Relaxed structures: amorphous SiO2/HfO2 with an oxide layer of 75% P and 25% Tl

Each slab has the added oxide between SiO2 below and HfO2 above. Learned potentials melted, quenched and relaxed it. DFT then relaxed only its middle, for up to 12 steps.

A slab (Hf24O112P6Si24Tl2), relaxed in r2SCAN:
168
Lattice="10.5 0 0 0 10.5 0 0 0 30" pbc="T T F"
O 2.996 5.014 5.011
O 5.366 3.873 5.412
O 5.246 6.572 5.352
Si 4.455 5.193 5.714
O 7.318 8.254 5.947
O 0.257 4.085 5.976
Si 1.819 4.564 6.079
O 7.016 1.911 6.151
O 10.146 8.079 6.301
Si 5.887 7.631 6.437
O 3.101 0.407 6.532
O 2.465 3.141 6.6
Si 5.922 2.995 6.672
O 1.563 6.036 6.742
O 4.772 8.794 6.69
Si 8.675 8.676 6.784
O 8.685 10.321 6.833
O 2.119 8.527 7.118
Si 8.118 1.306 7.185
Si 0.922 7.451 7.181
Si 3.167 1.871 7.28
O 9.255 2.443 7.296
Si 3.418 9.474 7.265
O 4.739 2.2 7.428
Si 10.026 3.853 7.429
O 4.248 5.209 7.372
O 6.521 4.073 7.763
O 9.201 5.213 7.829
O 6.17 6.789 7.81
O 8.483 7.932 8.21
Si 5.619 5.339 8.282
O 7.323 1.287 8.599
O 0.644 3.569 8.583
O 2.486 1.594 8.736
Si 9.276 6.598 8.728
O 0.328 7.123 8.675
O 3.622 9.763 8.868
Si 2.943 0.41 9.748
O 5.238 5.014 9.809
Si 7.717 1.464 10.13
Si 1.219 3.815 10.109
O 8.6 6.428 10.186
O 2.768 4.351 10.26
O 8.97 0.52 10.525
O 8.054 2.985 10.575
O 1.661 10.493 10.645
O 4.04 0.96 10.758
O 0.394 5.01 10.851
O 0.937 2.484 10.999
Si 4.208 4.578 11.01
O 6.517 0.962 11.069
Si 8.488 7.22 11.604
O 9.163 8.679 11.552
Si 1.221 1.09 11.778
O 4.411 3.219 11.906
Si 9.117 10.228 11.937
Si 7.941 3.502 12.123
O 6.975 4.763 12.109
O 4.578 5.776 12.094
O 6.94 7.273 12.14
Si 4.013 1.663 12.204
Si 10.348 5.106 12.368
O 10.477 0.391 12.564
O 9.462 6.423 12.617
Si 6.666 0.994 12.692
O 9.408 3.835 12.666
Si 6.094 5.974 12.685
O 2.497 1.398 12.772
O 7.844 10.391 12.978
O 7.32 2.402 13.116
O 5.121 0.954 13.182
O 1.077 5.106 13.441
O 6.109 5.918 14.299
O 0.763 3.034 14.843
P 0.894 4.492 14.894
O 9.993 5.234 15.283
Tl 1.086 0.582 15.508
O 1.982 5.082 15.76
P 6.332 6.019 15.864
Tl 8.482 9.07 15.953
O 7.628 5.022 16.091
O 6.691 7.395 16.257
O 7.305 0.949 16.49
O 5.116 5.385 16.481
O 3.268 1.006 16.624
P 9.13 5.058 16.617
O 1.876 9.084 16.838
O 9.547 3.733 17.196
Hf 3.236 4.968 17.425
O 4.499 3.112 17.478
O 9.38 6.281 17.467
O 3.102 6.966 17.453
P 3.365 2.046 17.653
O 2.135 3.046 17.689
P 6.972 0.611 17.893
P 2.375 8.215 17.911
O 5.69 10.244 18.039
O 8.11 10.249 18.555
O 6.689 1.809 18.905
Hf 0.251 3.131 18.92
O 1.318 5.116 18.896
O 1.227 7.865 18.916
O 1.138 1.127 19.016
O 3.285 8.848 19.04
O 3.702 1.565 19.142
O 3.815 4.832 19.334
O 6.516 4.797 19.4
O 9.327 1.729 19.484
Hf 10.21 6.467 19.493
O 9.387 8.369 19.54
Hf 10.12 10.357 19.546
Hf 5.224 3.35 19.635
O 9.427 4.63 19.641
Hf 5.104 9.522 19.8
O 6.165 7.92 19.982
O 1.279 3.123 20.682
Hf 2.34 1.319 20.761
Hf 7.738 1.503 20.838
Hf 2.423 4.928 20.802
Hf 7.814 8.515 20.828
Hf 7.816 4.674 20.86
Hf 2.212 8.235 20.923
O 1.144 10.03 20.928
O 6.521 10.301 20.941
O 0.989 6.575 21.095
O 6.427 3.006 21.189
O 8.643 6.599 21.205
O 3.731 3.145 21.272
O 3.539 6.718 21.308
O 3.699 10.104 21.262
O 9.013 10.268 21.288
O 8.915 3.08 21.472
O 2.487 1.402 22.977
O 7.738 1.403 22.966
O 2.488 4.881 22.976
O 7.739 4.88 22.968
O 2.5 8.391 22.972
O 7.751 8.391 22.963
O 5.016 1.393 23.172
O 10.268 1.393 23.173
O 5.017 4.886 23.172
O 10.268 4.886 23.173
O 5.027 8.39 23.16
O 10.279 8.389 23.163
Hf 9.164 6.637 23.45
Hf 9.164 10.14 23.448
Hf 3.9 3.14 23.463
Hf 9.151 3.139 23.456
Hf 3.912 6.639 23.454
Hf 3.911 10.14 23.456
Hf 6.501 8.389 24.548
Hf 1.242 1.391 24.564
Hf 6.495 1.392 24.555
Hf 1.243 4.886 24.563
Hf 6.495 4.886 24.556
Hf 1.249 8.388 24.557
O 2.538 3.142 24.945
O 7.788 3.141 24.936
O 2.546 6.638 24.927
O 7.796 6.638 24.918
O 2.545 10.142 24.928
O 7.796 10.143 24.917
O 0.094 3.139 24.986
O 5.346 3.141 24.985
O 0.105 6.642 24.98
O 5.356 6.644 24.976
O 0.104 10.136 24.979
O 5.357 10.137 24.978

A slab (Hf24O112P6Si24Tl2), relaxed in r2SCAN:
168
Lattice="10.5 0 0 0 10.5 0 0 0 30" pbc="T T F"
O 10.183 8.895 5.205
O 0.717 1.18 5.428
O 9.416 6.224 5.476
O 10.373 3.712 5.554
O 7.665 4.291 5.826
O 4.187 0.811 5.923
Si 0.645 10.102 5.9
O 5.076 3.48 5.968
Si 9.2 7.764 5.971
O 7.568 8.087 6.025
O 2.51 2.918 6.105
Si 9.216 4.729 6.13
O 2.205 9.547 6.056
Si 0.905 2.618 6.231
O 4.89 8.663 6.378
Si 3.995 2.358 6.497
O 5.842 6.102 6.535
Si 6.223 4.49 6.574
Si 3.746 9.859 6.597
Si 6.169 7.696 6.834
O 10.27 10.38 7.234
O 9.73 7.758 7.506
O 9.373 4.705 7.76
O 0.59 2.769 7.851
O 4.166 2.169 8.117
O 6.368 3.982 8.102
Si 9.988 9.17 8.247
O 3.679 10.112 8.217
O 6.127 0.39 8.399
O 6.428 7.874 8.457
Si 10.389 3.931 8.773
Si 4.596 0.791 8.88
O 0.977 9.071 8.868
O 8.571 9.499 8.924
Si 7.464 0.108 9.294
O 8.224 1.529 9.255
Si 6.541 4.626 9.548
O 0.987 4.851 9.534
O 5.238 5.628 9.715
O 7.59 5.894 9.741
Si 6.295 6.918 9.755
O 2.174 7.033 10.041
O 9.585 3.421 10.107
Si 1.554 8.513 10.23
O 4.463 1.021 10.47
Si 8.296 2.547 10.495
O 6.938 3.454 10.58
Si 1.622 5.696 10.761
O 7.066 10.25 10.815
O 2.738 9.329 10.949
O 5.993 7.713 11.101
O 0.215 8.567 11.169
O 2.798 4.849 11.466
O 8.368 1.719 11.899
O 0.675 6.222 11.997
Si 4.489 1.337 12.079
Si 7.356 0.458 12.246
O 4.298 2.946 12.264
Si 3.032 9.254 12.55
Si 3.92 4.499 12.567
O 5.037 5.702 12.637
Si 5.521 7.281 12.602
Si 0.362 7.739 12.563
O 5.916 0.98 12.738
O 3.405 0.336 12.835
O 4.278 8.28 12.951
Tl 0.482 2.875 13.181
O 1.701 8.515 13.231
O 7.995 9.934 13.294
O 9.514 7.808 13.423
O 6.804 7.552 13.552
Si 8.109 8.46 13.998
O 3.258 4.479 14.064
O 0.386 5.058 14.438
O 7.153 2.6 14.921
O 4.309 2.532 15.254
O 1.827 2.843 15.306
P 3.156 3.547 15.336
O 9.616 2.262 15.543
O 8.624 4.592 15.462
O 8.181 8.571 15.587
P 10.136 5.16 15.713
P 8.333 3.038 15.751
Tl 2.506 6.939 16.005
O 10.008 6.604 16.17
O 1.44 0.657 16.45
O 3.277 4.447 16.54
Hf 5.768 2.27 16.611
O 6.168 0.174 16.798
O 0.137 4.364 16.908
O 0.493 9.007 17.082
Hf 0.634 2.405 17.177
O 7.846 2.957 17.219
O 3.02 9.263 17.22
O 5.673 4.136 17.331
Hf 9.147 8.038 17.277
P 1.652 9.967 17.361
P 6.385 9.782 18.014
O 5.706 8.403 18.102
O 7.936 9.645 18.228
O 4.709 2.104 18.274
O 8.109 6.547 18.272
O 2.087 2.845 18.455
O 2.263 5.676 18.513
O 9.924 1.737 18.622
Hf 3.833 4.231 18.655
Hf 7.15 4.662 18.675
O 1.801 0.011 18.826
O 5.399 5.639 19.174
O 9.913 8.152 19.235
O 5.681 10.45 19.221
Hf 3.625 9.365 19.333
O 9.121 4.461 19.48
O 2.211 7.862 19.644
O 6.96 3.037 19.873
P 2.137 6.358 19.908
Hf 9.192 6.471 20.142
Hf 1.932 1.81 20.24
Hf 5.43 1.784 20.208
Hf 9.037 9.77 20.195
Hf 9.217 2.583 20.299
Hf 6.018 7.25 20.256
O 3.826 3.04 20.383
O 0.719 6.004 20.532
O 3.327 5.658 20.608
O 7.75 8.235 20.586
O 4.483 8.321 20.642
O 3.672 0.449 20.651
O 7.7 0.656 20.689
O 0.203 0.317 20.782
O 0.532 3.037 20.82
O 7.366 5.681 20.75
O 2.164 1.681 22.371
O 5.663 1.678 22.371
O 9.169 1.683 22.373
O 2.162 6.93 22.369
O 5.666 6.927 22.367
O 9.174 6.933 22.37
O 2.16 4.403 22.568
O 5.662 4.401 22.564
O 9.164 4.403 22.564
O 2.165 9.653 22.571
O 5.663 9.651 22.565
O 9.166 9.653 22.57
Hf 3.911 5.515 22.85
Hf 0.415 0.269 22.857
Hf 3.913 0.267 22.856
Hf 7.413 0.265 22.856
Hf 0.412 5.52 22.854
Hf 7.412 5.515 22.852
Hf 2.159 2.93 23.956
Hf 5.66 2.929 23.956
Hf 9.163 2.932 23.956
Hf 2.164 8.179 23.956
Hf 5.663 8.177 23.954
Hf 9.166 8.181 23.958
O 0.413 1.639 24.329
O 3.912 1.634 24.329
O 7.409 1.634 24.327
O 0.413 6.887 24.33
O 3.915 6.882 24.323
O 7.414 6.884 24.323
O 0.409 4.081 24.383
O 3.912 4.075 24.377
O 7.412 4.076 24.379
O 0.415 9.329 24.386
O 3.915 9.324 24.381
O 7.412 9.325 24.382

A slab (Hf24O112P6Si24Tl2), relaxed in r2SCAN:
168
Lattice="10.5 0 0 0 10.5 0 0 0 30" pbc="T T F"
O 1.71 0.561 5.186
O 2.025 3.406 5.314
O 8.828 3.955 5.625
O 2.77 6.049 5.576
O 9.518 6.581 5.566
O 4.935 7.755 5.689
O 2.35 8.626 5.694
O 10.242 9.147 5.66
Si 1.447 2 5.907
O 10.325 1.927 6.03
Si 1.227 9.735 6.029
O 7.623 1.511 6.135
Si 3.375 7.465 6.144
O 7.717 8.217 6.24
Si 2.111 4.739 6.29
Si 9.323 7.994 6.348
Si 8.882 2.516 6.402
Si 9.522 5.212 6.409
Si 6.15 8.318 6.66
O 0.576 4.932 6.788
O 5.924 9.937 6.753
Si 6.875 0.625 7.301
O 2.175 1.933 7.364
O 3.033 4.495 7.585
O 1.116 10.161 7.619
O 8.635 5.38 7.776
O 3.365 7.484 7.77
O 9.944 7.774 7.854
O 8.842 2.826 8
O 5.944 7.46 8.04
O 8.086 10.448 8.146
O 5.98 1.523 8.293
Si 1.67 0.915 8.517
Si 8.258 4.146 8.751
Si 4.543 7.228 8.859
O 6.67 3.954 8.975
Si 3.362 4.459 9.142
Si 5.756 2.684 9.39
O 4.236 3.138 9.389
Si 10.251 8.098 9.389
O 2.824 0.328 9.489
O 0.74 1.849 9.48
O 4.243 5.774 9.529
O 9.768 9.588 9.818
Si 8.333 10.299 9.813
O 4.477 8.379 9.941
O 2.009 4.228 10.021
O 1.275 8.029 9.961
O 9.081 4.341 10.098
O 9.429 7.038 10.299
O 8.392 1.209 10.625
Si 1.383 2.838 10.617
O 7.341 9.407 10.809
O 6.08 2.246 10.917
Si 2.83 0.465 11.134
O 2.567 2.037 11.371
Si 1.51 8.459 11.531
Si 4.306 8.62 11.514
Si 9.439 4.066 11.637
Si 7.448 1.968 11.728
O 0.274 3.178 11.72
O 1.575 10.07 11.686
O 4.177 10.236 11.669
Si 9.538 6.949 11.917
O 2.948 7.884 12.024
O 5.59 7.979 12.218
Si 7.071 8.61 12.231
O 8.168 3.309 12.252
O 9.74 5.438 12.408
O 0.302 7.843 12.416
O 8.141 7.455 12.494
O 7.103 1.235 13.115
Tl 3.635 4.021 13.521
O 7.054 9.425 13.631
O 3.442 1.633 13.723
P 7.617 0.246 14.228
O 9.126 0.167 14.239
P 3.113 1.511 15.192
O 1.798 0.632 15.336
O 6.97 0.557 15.531
Tl 1.974 7.393 15.607
O 2.836 2.952 15.728
Hf 10.492 0.118 15.939
O 4.244 0.888 15.985
O 9.858 8.598 16.081
O 9.643 1.909 16.156
O 4.745 8.356 16.267
O 4.461 5.399 16.432
O 7.655 7.37 16.499
O 7.494 2.899 16.948
O 9.672 4.23 17.047
Hf 5.775 6.676 17.128
P 8.971 2.807 17.207
P 8.84 8.101 17.18
Hf 5.903 1.308 17.263
O 1.313 5.664 17.251
Hf 3.376 4.094 17.519
O 2.728 9.342 17.502
P 4.204 8.955 17.583
O 8.29 9.381 17.846
O 0.25 0.036 17.855
O 4.799 2.795 17.884
P 0.493 4.592 17.947
O 1.371 3.351 17.982
O 5.094 10.064 18.1
O 9.545 7.204 18.197
O 4.41 7.655 18.509
O 9.37 2.29 18.6
O 6.572 5.798 18.619
O 7.08 1.028 18.871
Hf 1.813 10.385 19.244
Hf 9.111 0.144 19.331
O 3.335 4.92 19.334
O 10.404 4.907 19.328
O 2.93 1.444 19.403
O 2.563 8.801 20.118
O 9.975 9.034 20.09
O 0.397 1.012 20.264
Hf 10.113 7.096 20.291
Hf 3.277 6.949 20.366
O 5.441 3.714 20.524
Hf 6.747 5.272 20.479
Hf 6.694 2.086 20.583
Hf 3.487 2.892 20.616
Hf 10.223 2.927 20.616
O 8.097 3.68 20.593
O 8.455 1.046 21.043
O 1.556 3.375 20.962
O 8.454 6.341 21.002
O 1.425 6.44 20.97
O 4.929 1.29 21.093
O 5.048 6.338 21.065
O 3.216 2.324 22.671
O 6.716 2.331 22.677
O 10.21 2.327 22.666
O 3.225 7.572 22.667
O 6.731 7.579 22.671
O 10.215 7.573 22.662
O 3.221 5.045 22.867
O 10.22 5.045 22.863
O 6.72 5.051 22.874
O 3.223 10.296 22.859
O 6.721 10.3 22.866
O 10.218 10.3 22.856
Hf 1.469 0.912 23.145
Hf 1.47 6.158 23.149
Hf 4.971 0.915 23.157
Hf 8.469 0.919 23.151
Hf 4.971 6.163 23.156
Hf 8.473 6.166 23.153
Hf 3.223 8.826 24.249
Hf 10.221 8.827 24.245
Hf 3.217 3.574 24.259
Hf 6.718 3.581 24.263
Hf 10.217 3.575 24.255
Hf 6.726 8.828 24.255
O 1.462 2.278 24.62
O 4.964 2.281 24.633
O 8.469 2.285 24.629
O 1.471 7.53 24.615
O 4.976 7.531 24.626
O 8.481 7.535 24.628
O 1.468 4.721 24.683
O 4.965 4.724 24.687
O 8.47 4.729 24.684
O 1.472 9.972 24.67
O 4.971 9.972 24.679
O 8.474 9.978 24.677

A slab (Hf24O112P6Si24Tl2), relaxed in r2SCAN:
168
Lattice="10.5 0 0 0 10.5 0 0 0 30" pbc="T T F"
O 8.546 9.016 5.098
O 9.991 1.163 5.295
O 8.214 6.169 5.328
O 1.482 3.083 5.723
O 9.409 3.753 5.741
Si 9.007 10.452 5.85
O 6.736 4.058 5.924
Si 7.879 7.685 5.862
O 2.165 5.665 6.007
O 6.249 7.796 6.017
O 7.59 0.715 6.066
Si 10.462 2.546 6.084
Si 8.198 4.75 6.171
O 4.088 3.887 6.344
O 3.49 7.952 6.311
Si 2.477 4.132 6.492
O 5.176 10.099 6.533
Si 4.969 8.501 6.755
Si 2.273 7.023 6.905
Si 5.566 3.624 6.972
O 0.841 7.789 6.954
Si 6.334 0.602 7.085
O 9.816 9.944 7.175
O 5.664 2.043 7.285
O 8.616 7.689 7.299
O 10.492 2.224 7.667
Si 10.016 8.405 7.676
O 8.33 4.993 7.788
O 2.137 4.033 8.076
O 4.992 8.235 8.344
O 6.987 0.029 8.45
O 5.89 4.426 8.371
O 2.608 6.528 8.43
Si 7.31 4.896 9.052
Si 10.463 1.714 9.183
Si 1.98 5.211 9.195
O 10.131 8.165 9.248
O 8.954 1.298 9.441
O 0.989 0.533 9.532
O 0.384 5.378 9.543
O 2.55 9.038 9.559
Si 4.116 8.563 9.661
Si 7.739 0.357 9.832
O 6.953 6.256 9.876
O 8.415 4.16 10.057
O 0.276 2.908 10.217
Si 10.003 4.308 10.424
O 8.299 9.528 10.538
O 4.824 9.761 10.529
O 2.767 4.875 10.563
O 4.142 7.262 10.605
Si 1.626 9.962 10.554
Si 9.536 8.513 10.709
O 6.84 1.14 10.894
Si 7.286 6.581 11.448
O 0.401 9.175 11.358
O 8.782 7.275 11.491
O 2.634 0.164 11.642
O 10.205 4.715 11.983
Si 4.159 10.169 11.979
Si 3.176 4.769 12.129
O 4.626 4.038 12.247
O 7.173 5.165 12.212
Si 4.466 7.387 12.186
O 6.108 7.413 12.216
Si 6.681 1.21 12.499
O 5.172 0.634 12.774
O 3.54 6.211 12.822
O 3.985 8.786 12.827
O 6.733 2.758 12.899
O 1.949 3.973 12.877
Si 6.098 4.206 12.931
P 0.414 4.252 13.326
O 7.932 0.636 13.351
O 10.226 2.945 13.729
O 0.395 5.331 14.322
O 6.053 4.735 14.474
Hf 8.906 1.622 14.789
Tl 0.969 7.736 15.008
O 0.195 0.767 15.361
O 7.576 3.018 15.464
P 6.328 3.861 15.778
Tl 7.177 7.503 15.795
O 5.022 3.076 15.933
O 8.084 0.478 16.18
O 3.224 7.405 16.233
O 2.375 1.518 16.443
P 1.022 0.769 16.669
O 9.547 6.606 16.732
O 6.592 4.815 16.909
O 2.99 5.082 17.166
O 1.206 9.825 17.207
Hf 3.411 3.148 17.261
P 7.254 0.134 17.441
P 3.457 6.564 17.43
O 5.998 1.039 17.52
O 7.038 9.166 17.527
O 0.258 1.575 17.721
O 4.883 6.515 17.999
P 9.412 6.158 18.146
O 9.739 4.754 18.571
O 8.069 0.711 18.67
O 4.823 3.415 18.666
O 7.917 6.441 18.737
O 2.594 7.117 18.674
O 2.302 2.925 18.942
Hf 6.188 5.181 19.034
O 10.142 7.254 19.116
Hf 1.232 8.785 19.156
O 7.351 3.547 19.257
Hf 6.159 1.883 19.44
O 2.592 10.375 19.516
Hf 1.038 1.386 19.651
O 10.369 10.053 19.877
O 6.043 10.463 20.086
O 4.652 5.262 20.399
O 9.874 2.004 20.515
Hf 8.455 0.087 20.595
Hf 3.353 3.546 20.626
Hf 8.846 3.7 20.674
Hf 3.38 6.863 20.72
O 4.629 1.93 20.787
Hf 8.723 6.845 20.759
Hf 4.207 10.317 20.822
O 4.58 8.408 20.921
O 7.264 5.424 21.012
O 1.822 8.297 20.988
O 7.94 8.725 21.091
O 7.439 1.833 21.164
O 2.047 1.963 21.246
O 2.229 5.192 21.181
O 9.849 5.3 21.197
O 8.535 0 22.801
O 3.282 3.502 22.794
O 8.532 3.503 22.801
O 3.284 7.001 22.792
O 8.535 6.999 22.8
O 3.283 10.498 22.792
O 0.756 0.005 22.992
O 6.008 0.007 22.992
O 0.754 3.505 22.989
O 6.007 3.506 22.992
O 0.757 7.004 22.991
O 6.008 7.006 22.994
Hf 1.87 1.756 23.277
Hf 7.122 1.756 23.284
Hf 1.871 5.255 23.277
Hf 7.122 5.256 23.286
Hf 1.872 8.755 23.277
Hf 7.123 8.756 23.285
Hf 4.535 0.004 24.377
Hf 9.787 0.004 24.384
Hf 4.535 3.505 24.378
Hf 9.787 3.504 24.383
Hf 4.535 7.005 24.379
Hf 9.787 7.004 24.383
O 3.24 1.753 24.747
O 3.242 5.256 24.749
O 0.433 1.756 24.805
O 5.681 1.755 24.805
O 8.492 1.756 24.757
O 0.435 5.254 24.804
O 5.682 5.255 24.806
O 8.492 5.256 24.759
O 0.434 8.756 24.804
O 3.242 8.753 24.75
O 5.682 8.757 24.805
O 8.493 8.752 24.758

A slab (Hf24O112P6Si24Tl2), relaxed in r2SCAN:
168
Lattice="10.5 0 0 0 10.5 0 0 0 30" pbc="T T F"
O 1.194 2.421 5.09
O 9.444 0.815 5.449
O 3.773 2.955 5.515
O 1.853 4.984 5.473
O 1.628 7.661 5.568
O 5.391 8.342 5.724
O 7.312 9.922 5.749
Si 2.246 3.444 5.808
O 3.962 6.274 5.794
O 5.031 0.62 5.864
Si 0.433 1.247 5.912
O 1.341 10.381 5.869
O 9.752 8.802 6.038
Si 2.404 6.354 6.163
O 6.418 5.698 6.295
Si 0.856 8.887 6.306
Si 5.823 9.786 6.337
Si 8.786 10.09 6.301
Si 4.861 2.137 6.422
O 6.269 3.005 6.434
Si 5.295 6.881 6.438
Si 6.443 4.4 7.287
O 0.125 1.775 7.415
O 2.088 3.343 7.407
O 2.34 6.485 7.792
O 1.108 8.76 7.904
O 8.699 10.322 7.917
O 4.353 1.982 7.973
O 5.27 7.155 8.039
O 5.719 9.681 7.966
O 5.158 4.375 8.283
O 7.704 4.504 8.318
Si 0.986 2.712 8.395
Si 1.553 7.498 8.805
Si 5.941 8.342 8.895
O 0.121 3.906 9.042
Si 4.409 3.18 9.059
O 7.548 8.209 9.129
O 0.38 6.608 9.44
Si 8.402 9.612 9.381
O 1.498 1.685 9.521
O 3.044 3.85 9.618
Si 7.697 4.589 9.96
O 2.477 8.091 9.998
Si 0.09 5.152 10.076
O 5.041 8.636 10.181
O 9.719 9.375 10.33
O 7.353 10.43 10.34
O 5.123 2.605 10.393
O 9.047 5.261 10.549
O 6.367 5.405 10.495
O 7.63 3.099 10.626
O 3.155 0.095 10.705
Si 3.564 9.029 10.732
Si 1.982 1.198 10.974
Si 2.648 4.062 11.176
O 1.207 4.827 11.228
Si 6.314 2.691 11.495
O 0.766 0.503 11.764
O 2.485 2.543 11.788
O 3.826 5.018 11.757
Si 5.441 5.273 11.853
Si 10.109 9.858 11.881
Si 7.236 10.462 11.982
O 6.443 1.327 12.314
O 3.814 8.661 12.283
O 8.756 0.01 12.493
O 6.007 3.91 12.544
O 5.654 6.672 12.609
O 6.419 9.22 12.664
Si 5.216 8.189 12.937
O 0.105 8.752 12.934
O 2.325 7.233 13.939
O 4.744 8.087 14.523
Hf 0.85 8.506 14.79
Tl 10.429 4.145 14.898
P 3.401 7.442 14.998
O 7.93 0.62 15.199
O 3.834 6.021 15.507
O 0.878 10.362 15.525
O 10.345 7.497 16.033
O 2.748 8.363 16.009
O 0.832 2.291 16.145
P 8.223 1.12 16.535
O 8.406 2.709 16.526
P 0.632 0.907 16.639
O 1.709 5.446 16.744
Tl 4.095 0.232 16.902
P 3.213 5.359 16.866
O 3.826 3.971 16.993
O 9.627 0.637 17.127
O 6.806 4.339 17.431
O 9.326 4.815 17.355
O 7.245 0.772 17.657
P 8.213 3.821 17.698
O 1.453 0.559 17.886
Hf 0.099 6.569 17.859
O 3.855 6.17 17.976
Hf 5.144 4.618 18.67
O 1.464 7.931 18.887
O 8.286 3.111 19.038
O 9.269 6.9 19.181
O 4.848 10.331 19.198
O 0.814 5.435 19.4
O 5.515 2.681 19.465
O 6.178 6.036 19.457
Hf 6.549 0.92 19.557
O 0.216 2.548 19.609
O 9.981 9.843 19.894
Hf 1.001 0.644 19.983
Hf 1.674 3.84 20.14
O 3.615 4.339 20.091
P 2.043 8.166 20.28
O 6.881 9.587 20.416
O 3.458 7.664 20.522
O 2.623 2.012 20.644
O 2.323 9.697 20.564
Hf 9.944 6.206 20.921
O 8.047 1.249 20.991
Hf 4.769 9.355 20.958
Hf 9.291 2.792 21.105
Hf 4.446 2.754 21.206
O 8.507 4.773 21.158
Hf 6.828 6.117 21.238
Hf 8.683 9.628 21.294
O 0.991 7.668 21.357
O 8.492 7.593 21.488
O 5.329 0.903 21.565
O 0.117 1.097 21.725
O 0.518 4.315 21.672
O 5.765 4.375 21.715
O 5.759 7.782 21.742
O 4.368 2.65 23.314
O 9.618 2.652 23.312
O 4.367 6.153 23.312
O 9.617 6.153 23.311
O 4.367 9.651 23.311
O 9.617 9.654 23.311
O 1.646 2.644 23.508
O 6.896 2.646 23.509
O 1.646 6.143 23.508
O 6.896 6.144 23.51
O 1.645 9.645 23.508
O 6.895 9.645 23.507
Hf 0.532 0.895 23.797
Hf 5.782 0.894 23.796
Hf 0.533 4.394 23.796
Hf 5.783 4.396 23.797
Hf 0.533 7.895 23.794
Hf 5.783 7.895 23.796
Hf 3.118 2.644 24.898
Hf 8.369 2.645 24.898
Hf 3.118 6.144 24.897
Hf 8.369 6.145 24.896
Hf 3.119 9.643 24.896
Hf 8.369 9.644 24.897
O 1.974 0.893 25.322
O 4.414 0.896 25.268
O 7.224 0.894 25.321
O 9.664 0.899 25.27
O 1.973 4.393 25.323
O 4.413 4.399 25.269
O 7.223 4.394 25.325
O 9.664 4.4 25.266
O 1.973 7.893 25.32
O 4.414 7.899 25.269
O 7.224 7.894 25.322
O 9.664 7.9 25.267
